Relaxed structures: Au8Al3 with Pd on 3 of 32 Au sites

The cell and atoms relaxed within their starting symmetry. The learned potential PET-MAD chose the sites of any additives.

The crystal (Al12Au29Pd3), relaxed in r2SCAN:
44
Lattice="7.6625 0.0482 0.0307 3.8732 6.7137 0.0076 3.901 2.2376 14.1991" pbc="T T T"
Al 7.66 0.051 0.041
Al 7.699 4.672 0.446
Au 6.29 2.138 0.711
Au 2.725 4.469 0.686
Pd 2.463 0.152 0.777
Au 3.804 2.281 2.175
Au 5.723 4.481 2.238
Au 8.774 6.358 2.212
Au 8.625 2.824 2.251
Au 11.625 6.776 2.689
Al 10.342 4.44 3.55
Al 6.304 2.28 3.58
Al 6.529 6.835 3.562
Au 7.743 4.572 4.455
Au 8.721 1.836 4.894
Au 3.886 2.226 4.931
Au 4.915 4.945 4.879
Au 9.624 6.741 4.875
Au 6.351 2.392 6.418
Au 10.219 4.387 6.419
Pd 6.602 6.721 6.36
Al 11.659 6.774 6.683
Al 7.699 4.548 7.1
Al 3.825 2.176 7.508
Au 5.237 4.642 7.826
Au 9.088 6.621 7.809
Au 8.835 2.281 7.854
Au 11.514 6.776 9.301
Au 6.699 7.123 9.316
Au 5.775 2.275 9.372
Au 10.566 4.018 9.361
Au 7.718 4.41 9.792
Al 9.123 6.717 10.646
Al 5.105 4.564 10.695
Al 8.925 2.143 10.754
Au 3.801 2.205 11.565
Au 6.652 2.644 12.032
Au 9.72 4.526 11.99
Au 6.808 6.18 11.981
Au 11.638 6.723 12.059
Au 9.144 6.874 13.518
Pd 12.96 8.863 13.484
Au 12.705 4.534 13.551
Al 7.73 4.341 13.79
